Relaxed structures from a DFT study of Fe on Ga's site at the Ga core of the 90° Shockley partial in GaAs (F-43m)

They can include metastable forms and reference structures, such as a clean host or a free molecule. Learned potentials proposed many of the starting structures, and made any amorphous part.

The defect in the dipole's cell (As288FeGa287, net moment 5 μB), relaxed in r2SCAN:
576
Lattice="19.6274 -19.6999 0.0151 21.968 19.6999 -0.0305 0 0 16.0337" pbc="T T T"
As 20.429 -16.825 0.01
Ga 22.721 -15.995 0.01
As 15.68 -13.529 0.01
As 22.622 -13.538 0.007
Ga 18.002 -12.708 0.011
As 10.983 -10.245 0.022
As 17.971 -10.249 0.008
Ga 20.291 -9.433 0.006
As 20.326 -6.975 0.006
As 27.202 -6.993 0
Ga 22.643 -6.152 0.003
Ga 29.506 -6.204 0.019
Ga 8.609 -6.078 0.017
Ga 15.705 -6.137 0
As 22.766 -3.692 0.001
As 29.562 -3.746 0.012
As 8.539 -3.611 0.016
Ga 3.809 -2.865 0.014
Ga 18.191 -2.868 0.001
Ga 25.085 -2.863 -0.007
As 18.533 -0.424 0.001
Ga 1.102 0.416 0.021
As 35.444 2.828 0.004
As 21.142 2.871 -0.004
As 14.354 2.988 -0.01
Ga 16.637 3.743 0
Ga 23.472 3.71 -0.006
Ga 37.756 3.713 -0.012
As 30.603 6.11 0.031
As 16.708 6.179 0.005
As 23.584 6.165 -0.002
Ga 19.001 6.987 -0.002
Ga 25.914 6.982 0.002
Ga 32.939 6.966 0
As 12.134 9.405 -0.013
As 19.022 9.434 0.003
As 25.952 9.444 -0.001
Ga 14.429 10.2 0.026
Ga 21.319 10.263 -0.006
Ga 28.279 10.274 0.01
As 21.28 12.719 -0.01
As 28.259 12.741 -0.006
Ga 16.687 13.461 -0.009
Ga 23.584 13.544 -0.012
As 23.471 15.999 -0.022
Ga 18.848 16.798 -0.02
As 3.444 -0.415 0.078
Ga 7.899 0.436 0.053
Ga 30.586 3.624 0.085
As 14.404 12.64 0.068
Ga 31.872 -3.017 0.216
Ga 13.877 0.604 0.252
As 32.428 -0.627 0.724
Ga 11.627 0.566 1.288
As 34.722 -0.617 1.742
As 12.253 -3.562 1.832
As 28.791 -0.475 1.949
Ga 24.327 0.427 1.932
As 10.957 2.903 1.894
Ga 8.703 7.007 1.946
As 16.981 -16.815 2.011
Ga 19.286 -15.984 2.016
As 19.17 -13.532 2.012
As 26.043 -13.503 1.989
Ga 14.473 -12.74 2.016
Ga 21.476 -12.714 2.01
As 14.468 -10.258 2.009
As 21.44 -10.259 2.007
As 28.306 -10.261 1.989
Ga 30.615 -9.513 2.001
Ga 9.82 -9.377 2.028
Ga 16.803 -9.431 2.015
Ga 23.742 -9.433 2.007
As 30.606 -7.085 2.008
As 16.843 -6.964 2.019
As 23.771 -6.981 2.005
As 9.837 -6.885 2.014
Ga 19.18 -6.152 2.012
Ga 26.075 -6.176 2.001
Ga 12.19 -6.038 1.953
As 5.024 -3.665 2.027
As 19.309 -3.692 2.016
As 26.168 -3.718 1.998
Ga 35.105 -3.036 2.008
Ga 21.645 -2.858 2.001
Ga 28.471 -2.933 2.013
Ga 14.684 -2.821 1.988
As 21.973 -0.409 1.984
Ga 17.49 0.408 2.029
Ga 39.27 0.432 1.971
As 4.234 2.872 1.999
As 17.715 2.865 2.004
As 24.637 2.875 1.987
Ga 34.155 3.578 2.008
Ga 20.018 3.697 2.003
Ga 27.009 3.674 1.997
Ga 6.486 3.758 1.966
Ga 13.201 3.799 1.968
As 27.09 6.143 2
As 34.101 6.079 1.995
As 13.265 6.222 2.001
As 20.128 6.152 2.002
Ga 15.569 6.974 2.01
Ga 22.435 6.988 2.002
Ga 29.437 6.951 2.04
As 15.579 9.412 2.025
As 22.473 9.446 2.001
As 29.466 9.439 2.014
Ga 17.868 10.235 2.008
Ga 24.788 10.274 2.001
As 17.83 12.684 2.007
As 24.763 12.735 1.995
Ga 20.115 13.522 1.996
Ga 27.083 13.574 2
As 20.003 15.976 1.984
Ga 22.283 16.816 1.981
As 21.955 19.273 1.985
Ga 32.89 -6.306 2.115
Ga 7.346 -2.789 2.055
As 15.199 -0.404 2.054
Ga 4.648 0.424 2.063
As 31.708 2.774 2.138
As 32.854 -3.874 2.239
As 7.035 -0.334 2.195
Ga 31.034 0.399 2.454
As 11.759 -0.369 3.632
Ga 11.209 -2.762 3.905
As 38.073 -0.43 3.914
Ga 27.646 0.407 3.903
Ga 35.69 0.416 3.88
Ga 9.856 3.795 3.922
As 9.846 6.227 3.941
As 20.438 -16.824 4.018
Ga 22.73 -15.995 4.022
As 15.676 -13.541 4.015
As 22.618 -13.544 4.014
Ga 18 -12.717 4.015
Ga 24.908 -12.721 4.009
As 10.982 -10.256 4.025
As 17.973 -10.259 4.013
As 24.865 -10.275 4.008
Ga 27.161 -9.481 3.998
Ga 13.307 -9.386 4.007
Ga 20.292 -9.44 4.011
As 20.33 -6.983 4.01
As 27.159 -7.047 4.005
As 13.33 -6.9 3.988
Ga 29.468 -6.337 4.011
Ga 22.642 -6.154 4.007
Ga 15.686 -6.11 4.023
Ga 8.677 -5.995 4.024
As 29.461 -3.921 4.001
As 36.235 -3.77 4.032
As 22.763 -3.698 4.003
As 15.789 -3.645 4.034
As 8.705 -3.489 4.025
Ga 3.784 -2.876 4.02
Ga 25.076 -2.876 3.998
Ga 18.167 -2.85 4.019
As 3.443 -0.422 4.016
As 25.348 -0.422 3.973
Ga 1.125 0.421 3.994
Ga 14.054 0.394 4.045
Ga 20.87 0.421 4.021
As 28.149 2.831 4.025
As 14.284 2.866 3.957
As 21.154 2.872 4.003
As 35.415 2.859 3.996
As 7.571 2.998 3.99
Ga 16.579 3.681 4.001
Ga 23.486 3.704 3.995
Ga 37.754 3.701 3.978
As 16.681 6.135 4.011
As 23.596 6.166 4
Ga 12.136 7.01 4.002
Ga 18.98 6.959 4.005
Ga 25.926 6.991 4.002
Ga 32.941 6.951 4.008
As 12.129 9.438 4.009
As 19.011 9.412 4.007
As 25.971 9.46 4.001
Ga 14.438 10.189 4.037
Ga 21.308 10.25 4.005
Ga 28.302 10.306 4.01
As 21.272 12.706 4
As 28.309 12.79 3.999
Ga 16.687 13.479 4.019
Ga 23.573 13.533 3.996
As 23.454 15.987 3.987
Ga 18.849 16.817 3.98
As 18.521 -0.406 4.072
Ga 30.569 3.615 4.132
As 30.597 6.102 4.073
As 14.422 12.619 4.078
Ga 31.669 -3.045 4.243
Ga 8.068 0.608 4.285
As 31.154 -0.639 4.771
Ga 10.308 0.594 5.321
As 28.851 -0.622 5.762
As 34.776 -0.48 5.928
Ga 39.248 0.42 5.928
As 10.939 2.918 5.904
As 16.958 -16.824 6.016
Ga 19.271 -15.996 6.02
As 19.161 -13.541 6.022
As 26.043 -13.505 6.025
Ga 14.51 -12.7 6.02
Ga 21.469 -12.723 6.02
As 21.432 -10.268 6.018
As 28.309 -10.264 6.002
As 14.487 -10.234 6.008
Ga 30.61 -9.488 6.029
Ga 9.819 -9.389 6.03
Ga 16.819 -9.424 6.016
Ga 23.733 -9.444 6.011
As 30.604 -7.057 6.038
As 16.859 -6.965 6.012
As 23.757 -6.994 6.013
As 9.829 -6.899 6.028
Ga 19.192 -6.152 6.014
Ga 26.061 -6.205 6.011
Ga 12.178 -6.054 6.01
As 26.129 -3.758 6.011
As 5 -3.698 6.014
As 19.322 -3.697 6.01
As 12.232 -3.568 6.008
Ga 28.427 -3.028 5.986
Ga 21.656 -2.864 6.01
Ga 35.078 -2.945 6.018
Ga 7.309 -2.812 6.009
As 21.988 -0.416 6.016
Ga 24.305 0.439 5.997
As 4.232 2.876 6.013
As 17.695 2.863 6.011
As 24.62 2.884 6.008
Ga 13.23 3.708 5.97
Ga 20.012 3.686 6.004
Ga 26.976 3.701 6.002
Ga 34.234 3.694 6.038
Ga 6.496 3.755 6.019
As 20.122 6.146 6.009
As 13.256 6.158 5.99
As 27.077 6.162 6.014
As 34.154 6.156 6.011
Ga 8.709 6.997 5.963
Ga 15.554 6.954 6.017
Ga 22.433 6.976 6.004
Ga 29.421 6.977 6.049
As 15.574 9.397 6.038
As 22.469 9.434 6.006
As 29.458 9.453 6.022
Ga 17.868 10.218 6.012
Ga 24.784 10.258 6.005
As 17.838 12.665 6.01
As 24.751 12.717 5.999
Ga 20.116 13.528 6.002
Ga 27.068 13.548 5.996
As 20.004 15.986 5.989
Ga 22.286 16.825 5.99
As 21.973 19.285 5.964
Ga 32.898 -6.294 6.092
Ga 14.644 -2.785 6.056
As 6.749 -0.403 6.09
Ga 4.469 0.413 6.054
Ga 17.325 0.417 6.071
As 32.866 -3.859 6.173
As 14.933 -0.335 6.195
As 31.908 2.826 6.152
Ga 32.55 0.444 6.46
As 10.198 -0.389 7.633
Ga 10.814 -2.776 7.913
As 25.507 -0.421 7.938
Ga 27.899 0.419 7.898
Ga 35.929 0.392 7.883
Ga 9.872 3.766 7.924
As 20.429 -16.826 8.027
Ga 22.721 -15.997 8.026
As 15.68 -13.53 8.028
As 22.623 -13.54 8.024
Ga 18.002 -12.71 8.028
Ga 24.905 -12.68 8.016
As 17.971 -10.25 8.025
As 10.981 -10.248 8.039
As 24.879 -10.237 8.017
Ga 13.316 -9.414 8.016
Ga 20.291 -9.434 8.023
Ga 27.184 -9.442 8.006
As 20.328 -6.975 8.023
As 27.203 -6.993 8.017
As 13.358 -6.943 7.993
Ga 22.644 -6.152 8.019
Ga 29.506 -6.204 8.035
Ga 8.598 -6.115 8.034
Ga 15.707 -6.139 8.018
As 36.226 -3.796 8.005
As 8.503 -3.659 8.032
As 15.835 -3.684 8.013
As 22.768 -3.692 8.017
As 29.562 -3.745 8.029
Ga 3.81 -2.866 8.03
Ga 18.194 -2.868 8.017
Ga 25.086 -2.863 8.01
As 18.535 -0.424 8.017
As 38.224 -0.436 7.965
Ga 1.103 0.415 8.037
Ga 20.855 0.422 8.001
As 35.444 2.828 8.021
As 7.628 2.877 7.997
As 21.142 2.871 8.013
As 28.185 2.859 7.983
As 14.359 2.996 8.007
Ga 16.641 3.747 8.016
Ga 23.472 3.709 8.01
Ga 37.756 3.712 8.005
As 30.602 6.109 8.048
As 9.841 6.201 7.962
As 16.71 6.183 8.022
As 23.582 6.163 8.014
Ga 12.138 6.975 7.992
Ga 19.003 6.989 8.015
Ga 25.911 6.978 8.019
Ga 32.939 6.963 8.017
As 12.133 9.407 8.003
As 19.023 9.436 8.019
As 25.948 9.439 8.015
Ga 14.429 10.201 8.042
Ga 21.32 10.264 8.011
Ga 28.273 10.264 8.027
As 21.28 12.719 8.007
As 28.247 12.728 8.011
Ga 16.687 13.462 8.008
Ga 23.583 13.544 8.005
As 23.472 15.999 7.995
Ga 18.847 16.798 7.997
As 3.444 -0.416 8.092
Ga 7.908 0.396 8.07
Ga 30.586 3.623 8.102
As 14.404 12.641 8.085
Ga 31.872 -3.017 8.232
Ga 13.891 0.612 8.284
As 32.428 -0.627 8.741
Ga 11.645 0.604 9.316
As 34.722 -0.616 9.759
As 12.242 -3.567 9.869
Ga 24.328 0.427 9.949
As 10.97 2.926 9.91
As 16.98 -16.815 10.029
Ga 19.286 -15.985 10.032
As 19.17 -13.533 10.029
As 26.045 -13.507 10.004
Ga 14.472 -12.741 10.034
Ga 21.476 -12.714 10.026
As 14.468 -10.26 10.028
As 21.441 -10.26 10.024
As 28.307 -10.263 10.006
Ga 30.615 -9.513 10.018
Ga 9.818 -9.383 10.047
Ga 16.804 -9.433 10.031
Ga 23.742 -9.433 10.023
As 30.606 -7.085 10.025
As 16.845 -6.966 10.035
As 23.771 -6.981 10.022
As 9.83 -6.893 10.035
Ga 19.181 -6.152 10.029
Ga 26.076 -6.176 10.018
Ga 12.181 -6.048 9.962
As 5.024 -3.669 10.043
As 19.312 -3.692 10.032
As 26.168 -3.718 10.015
Ga 35.105 -3.036 10.025
Ga 21.647 -2.857 10.018
Ga 28.471 -2.933 10.03
Ga 14.687 -2.811 9.996
As 28.791 -0.475 9.966
As 21.974 -0.409 10.001
Ga 17.501 0.409 10.048
Ga 39.27 0.432 9.989
As 4.236 2.871 10.015
As 17.717 2.867 10.021
As 24.637 2.874 10.004
Ga 34.155 3.578 10.026
Ga 20.019 3.698 10.02
Ga 27.009 3.673 10.014
Ga 6.491 3.752 9.974
Ga 13.212 3.816 9.985
As 27.089 6.142 10.017
As 34.101 6.078 10.013
As 13.27 6.235 10.017
As 20.128 6.153 10.02
Ga 8.704 7.004 9.963
Ga 15.574 6.981 10.026
Ga 22.435 6.988 10.019
As 15.581 9.417 10.042
As 22.472 9.445 10.018
As 29.464 9.436 10.032
Ga 17.87 10.238 10.025
Ga 24.787 10.273 10.018
As 17.831 12.686 10.024
As 24.761 12.733 10.012
Ga 20.116 13.523 10.013
Ga 27.08 13.571 10.019
As 20.003 15.976 10
Ga 22.283 16.816 9.997
As 21.956 19.273 10.002
Ga 32.89 -6.306 10.132
Ga 7.348 -2.795 10.082
As 15.211 -0.401 10.077
Ga 4.644 0.423 10.079
Ga 29.436 6.949 10.058
As 7.026 -0.342 10.212
As 31.708 2.774 10.155
As 32.854 -3.874 10.256
Ga 31.034 0.399 10.471
As 11.75 -0.362 11.654
Ga 11.206 -2.755 11.941
As 38.073 -0.43 11.931
Ga 27.646 0.407 11.92
Ga 35.691 0.416 11.897
Ga 9.86 3.791 11.941
As 20.438 -16.824 12.034
Ga 22.729 -15.995 12.036
As 15.676 -13.541 12.033
As 22.618 -13.544 12.03
Ga 18 -12.717 12.031
Ga 24.908 -12.721 12.022
As 10.982 -10.256 12.045
As 17.973 -10.259 12.03
As 24.865 -10.275 12.024
Ga 27.161 -9.482 12.015
Ga 13.306 -9.383 12.023
Ga 20.292 -9.44 12.028
As 20.33 -6.983 12.027
As 27.16 -7.047 12.022
As 13.327 -6.895 12.001
Ga 29.468 -6.337 12.028
Ga 22.642 -6.154 12.024
Ga 15.685 -6.11 12.036
Ga 8.677 -5.994 12.047
As 29.461 -3.921 12.018
As 36.235 -3.77 12.048
As 22.763 -3.698 12.02
As 15.789 -3.645 12.042
Ga 3.784 -2.877 12.034
Ga 25.076 -2.876 12.015
Ga 18.168 -2.849 12.032
As 3.443 -0.422 12.034
As 25.348 -0.422 11.99
Ga 1.125 0.421 12.012
Ga 20.874 0.421 12.039
As 28.149 2.831 12.042
As 14.285 2.867 11.973
As 21.155 2.872 12.02
As 35.415 2.859 12.013
As 7.572 2.998 12.004
Ga 16.58 3.681 12.018
Ga 23.486 3.704 12.013
Ga 37.753 3.701 11.995
As 16.681 6.136 12.028
As 9.847 6.224 11.96
As 23.596 6.166 12.017
Ga 12.136 7.011 12.019
Ga 18.98 6.959 12.023
Ga 25.926 6.991 12.019
Ga 32.941 6.951 12.026
As 12.129 9.439 12.026
As 19.011 9.412 12.024
As 25.971 9.46 12.018
Ga 21.308 10.25 12.022
Ga 28.302 10.306 12.027
As 21.272 12.706 12.017
As 28.309 12.79 12.017
Ga 16.687 13.479 12.036
Ga 23.573 13.533 12.014
As 23.454 15.987 12.003
Ga 18.849 16.817 11.997
As 8.703 -3.488 12.051
As 18.526 -0.407 12.091
Ga 14.05 0.394 12.061
Ga 30.569 3.616 12.15
As 30.597 6.102 12.09
Ga 14.438 10.19 12.055
As 14.422 12.619 12.095
Ga 31.669 -3.045 12.26
Ga 8.052 0.606 12.298
As 31.154 -0.639 12.788
Ga 10.291 0.593 13.341
As 28.851 -0.623 13.779
As 34.776 -0.48 13.944
Ga 39.248 0.42 13.945
As 10.941 2.911 13.927
As 16.958 -16.824 14.033
Ga 19.271 -15.996 14.037
As 19.161 -13.541 14.039
As 26.042 -13.501 14.04
Ga 14.509 -12.698 14.036
Ga 21.469 -12.723 14.037
As 21.432 -10.267 14.035
As 28.309 -10.264 14.019
As 14.486 -10.23 14.024
Ga 30.61 -9.488 14.047
Ga 9.82 -9.381 14.049
Ga 16.818 -9.422 14.032
Ga 23.733 -9.444 14.027
As 16.857 -6.963 14.027
As 23.756 -6.994 14.03
As 9.834 -6.889 14.048
Ga 19.19 -6.152 14.03
Ga 26.061 -6.205 14.028
Ga 12.181 -6.033 14.023
As 26.129 -3.758 14.028
As 4.998 -3.696 14.031
As 19.32 -3.696 14.026
As 12.234 -3.546 14.048
Ga 28.426 -3.028 14.003
Ga 21.654 -2.864 14.026
Ga 35.078 -2.945 14.035
Ga 7.307 -2.812 14.038
As 21.989 -0.417 14.035
Ga 24.306 0.439 14.015
As 4.23 2.878 14.029
As 17.694 2.862 14.028
As 24.621 2.884 14.025
Ga 13.231 3.706 13.987
Ga 20.011 3.686 14.021
Ga 26.976 3.702 14.019
Ga 6.492 3.761 14.029
As 20.123 6.146 14.026
As 13.255 6.157 14.007
As 27.078 6.163 14.031
As 34.155 6.157 14.029
Ga 8.709 6.996 13.98
Ga 15.553 6.953 14.034
Ga 22.434 6.976 14.022
As 22.47 9.435 14.023
As 29.46 9.457 14.04
Ga 17.867 10.217 14.029
Ga 24.785 10.259 14.022
As 17.839 12.664 14.027
As 24.753 12.718 14.016
Ga 20.116 13.528 14.019
Ga 27.07 13.551 14.015
As 20.004 15.986 14.006
Ga 22.287 16.825 14.006
As 21.973 19.285 13.982
As 30.604 -7.058 14.056
Ga 32.899 -6.294 14.11
Ga 14.644 -2.791 14.064
As 6.748 -0.401 14.112
Ga 4.466 0.416 14.074
Ga 17.325 0.417 14.087
Ga 34.234 3.694 14.055
Ga 29.422 6.979 14.066
As 15.574 9.396 14.055
As 32.867 -3.86 14.19
As 14.933 -0.34 14.206
As 31.908 2.826 14.169
Ga 32.55 0.444 14.477
As 10.155 -0.452 15.638
Fe 10.848 -2.758 15.944
Ga 27.899 0.419 15.915
Ga 35.929 0.392 15.9
Ga 9.875 3.767 15.944
Ga 24.904 -12.679 16.033
As 24.878 -10.236 16.033
Ga 13.316 -9.407 16.032
Ga 27.183 -9.441 16.022
As 13.356 -6.934 16.009
As 36.227 -3.796 16.022
As 15.832 -3.683 16.029
As 25.508 -0.421 15.955
As 38.224 -0.437 15.982
Ga 20.854 0.422 16.018
As 7.621 2.9 16.014
As 28.186 2.859 16
As 9.841 6.201 15.979
Ga 12.139 6.974 16.01
